Relaxed surfaces of Mn2GaGe (P4/mmm)

Miller indices refer to the conventional cell with roughly a = 2.8 Å, c = 7.3 Å. A slab's termination, or an adsorbate's site, needn't be the most stable one. Unless it was free, the lattice is the bulk crystal's, which may come from another functional.

A (102) slab (10 Ga, 10 Ge and 20 Mn atoms), relaxed in r2SCAN:
40
Lattice="5.6314 0 0 0 9.3541 0 0 0 23.3025" pbc="T T F"
Ge 0 1.274 6.947
Ge 2.816 1.274 6.947
Ga 0 5.914 7.07
Ga 2.816 5.914 7.07
Mn 1.408 3.551 7.167
Mn 4.224 3.551 7.167
Mn 1.408 8.302 7.18
Mn 4.224 8.302 7.18
Mn 1.408 1.933 9.356
Mn 4.224 1.933 9.356
Ga 0 4.301 9.415
Ga 2.816 4.301 9.415
Mn 1.408 6.649 9.413
Mn 4.224 6.649 9.413
Ge 0 9.019 9.373
Ge 2.816 9.019 9.373
Mn 1.408 0.223 11.621
Mn 4.224 0.223 11.621
Ga 0 2.574 11.651
Ga 2.816 2.574 11.651
Mn 1.408 4.924 11.682
Mn 4.224 4.924 11.682
Ge 0 7.251 11.651
Ge 2.816 7.251 11.651
Ga 0 0.846 13.888
Ga 2.816 0.846 13.888
Mn 1.408 3.214 13.947
Mn 4.224 3.214 13.947
Ge 0 5.482 13.929
Ge 2.816 5.482 13.929
Mn 1.408 7.852 13.889
Mn 4.224 7.852 13.889
Mn 1.408 1.596 16.136
Mn 4.224 1.596 16.136
Mn 1.408 6.2 16.123
Mn 4.224 6.2 16.123
Ga 0 8.588 16.233
Ga 2.816 8.588 16.233
Ge 0 3.873 16.355
Ge 2.816 3.873 16.355

A (110) slab (6 Ga, 6 Ge and 12 Mn atoms), relaxed in r2SCAN:
24
Lattice="3.982 0 0 0 7.469 0 0 0 24.235" pbc="T T F"
Ge 0 3.735 6.902
Ga 0 0 7.129
Mn 1.991 1.938 7.098
Mn 1.991 5.531 7.098
Ga 1.991 0 9.09
Mn 0 1.901 9.108
Ge 1.991 3.735 9.083
Mn 0 5.568 9.108
Ga 0 0 11.116
Mn 1.991 1.893 11.121
Ge 0 3.735 11.11
Mn 1.991 5.576 11.121
Ga 1.991 0 13.119
Mn 0 1.893 13.114
Ge 1.991 3.735 13.124
Mn 0 5.576 13.114
Ga 0 0 15.145
Mn 1.991 1.901 15.127
Mn 1.991 5.568 15.127
Ge 0 3.735 15.151
Ga 1.991 0 17.106
Mn 0 1.938 17.136
Mn 0 5.531 17.136
Ge 1.991 3.735 17.333

A (103) slab (12 Ga, 12 Ge and 24 Mn atoms), relaxed in r2SCAN:
48
Lattice="5.6314 0 0 2.8157 11.2756 0 0 0 25.4708" pbc="T T F"
Ge 5.631 2.74 7.33
Mn 1.416 4.857 7.715
Mn 4.214 4.857 7.715
Ga 2.815 7.141 8.003
Ga 5.63 7.153 7.994
Mn 4.22 9.421 8.547
Mn 7.041 9.421 8.547
Ge 5.631 0.473 8.586
Ge 2.814 0.443 8.838
Mn 1.447 2.666 9.476
Mn 4.183 2.665 9.476
Ga 2.815 4.992 10.009
Ga 5.631 4.979 10.053
Mn 4.23 7.279 10.439
Mn 7.031 7.279 10.439
Ge 2.815 9.579 10.839
Ge 5.631 9.618 10.829
Mn 1.382 0.554 11.229
Mn 4.248 0.553 11.229
Ga 2.815 2.824 11.828
Ga 5.631 2.829 11.836
Mn 1.414 5.123 12.346
Mn 4.215 5.123 12.346
Ge 2.815 7.432 12.725
Ge 5.631 7.411 12.746
Mn 4.23 9.719 13.125
Mn 7.031 9.719 13.125
Ga 2.815 0.743 13.643
Ga 5.631 0.738 13.635
Mn 1.382 3.013 14.242
Mn 4.248 3.014 14.242
Ge 2.815 5.225 14.642
Ge 5.631 5.263 14.632
Mn 4.215 7.563 15.032
Mn 7.046 7.563 15.032
Ga 2.815 9.863 15.418
Ga 5.631 9.851 15.462
Mn 1.447 0.901 15.995
Mn 4.183 0.902 15.995
Ge 2.814 3.124 16.633
Ge 5.631 3.094 16.885
Mn 1.404 5.422 16.923
Mn 4.225 5.422 16.924
Ga 2.815 7.69 17.477
Ga 5.631 7.702 17.468
Mn 4.231 9.985 17.756
Mn 7.03 9.986 17.756
Ge 5.631 0.827 18.141

A (101) slab (16 Ga, 16 Ge and 32 Mn atoms), relaxed in r2SCAN:
64
Lattice="5.6314 0 0 0 15.9643 0 0 0 24.8188" pbc="T T F"
Ga 0 15.609 7.349
Ga 2.816 15.609 7.349
Mn 1.408 5.453 7.911
Mn 4.224 5.453 7.911
Mn 1.408 13.476 7.934
Mn 4.224 13.476 7.934
Ge 0 3.298 8.257
Ge 2.816 3.298 8.257
Ge 0 11.349 8.29
Ge 2.816 11.349 8.29
Mn 1.408 1.19 9.024
Mn 4.224 1.19 9.024
Mn 1.408 9.256 9.045
Mn 4.224 9.256 9.045
Ga 0 7 9.558
Ga 2.816 7 9.558
Ga 0 14.876 9.908
Ga 2.816 14.876 9.908
Mn 1.408 4.66 10.432
Mn 4.224 4.66 10.432
Mn 1.408 12.613 10.513
Mn 4.224 12.613 10.513
Ge 0 2.461 11.008
Ge 2.816 2.461 11.008
Ge 0 10.48 11.095
Ge 2.816 10.48 11.095
Mn 1.408 8.264 11.629
Mn 4.224 8.264 11.629
Mn 1.408 0.295 11.776
Mn 4.224 0.295 11.776
Ga 0 6.029 12.294
Ga 2.816 6.029 12.294
Ga 0 13.944 12.525
Ga 2.816 13.944 12.525
Mn 1.408 3.714 13.043
Mn 4.224 3.714 13.043
Mn 1.408 11.709 13.19
Mn 4.224 11.709 13.19
Ge 0 9.494 13.723
Ge 2.816 9.494 13.723
Ge 0 1.548 13.811
Ge 2.816 1.548 13.811
Mn 1.408 7.361 14.305
Mn 4.224 7.361 14.305
Mn 1.408 15.313 14.387
Mn 4.224 15.313 14.387
Ga 0 5.098 14.911
Ga 2.816 5.098 14.911
Ga 0 12.974 15.261
Ga 2.816 12.974 15.261
Mn 1.408 2.82 15.794
Mn 4.224 2.82 15.794
Mn 1.408 10.717 15.774
Mn 4.224 10.717 15.774
Ge 0 8.624 16.529
Ge 2.816 8.624 16.529
Ge 0 0.711 16.562
Ge 2.816 0.711 16.562
Mn 1.408 6.498 16.885
Mn 4.224 6.498 16.885
Mn 1.408 14.521 16.908
Mn 4.224 14.521 16.908
Ga 0 4.365 17.47
Ga 2.816 4.365 17.47
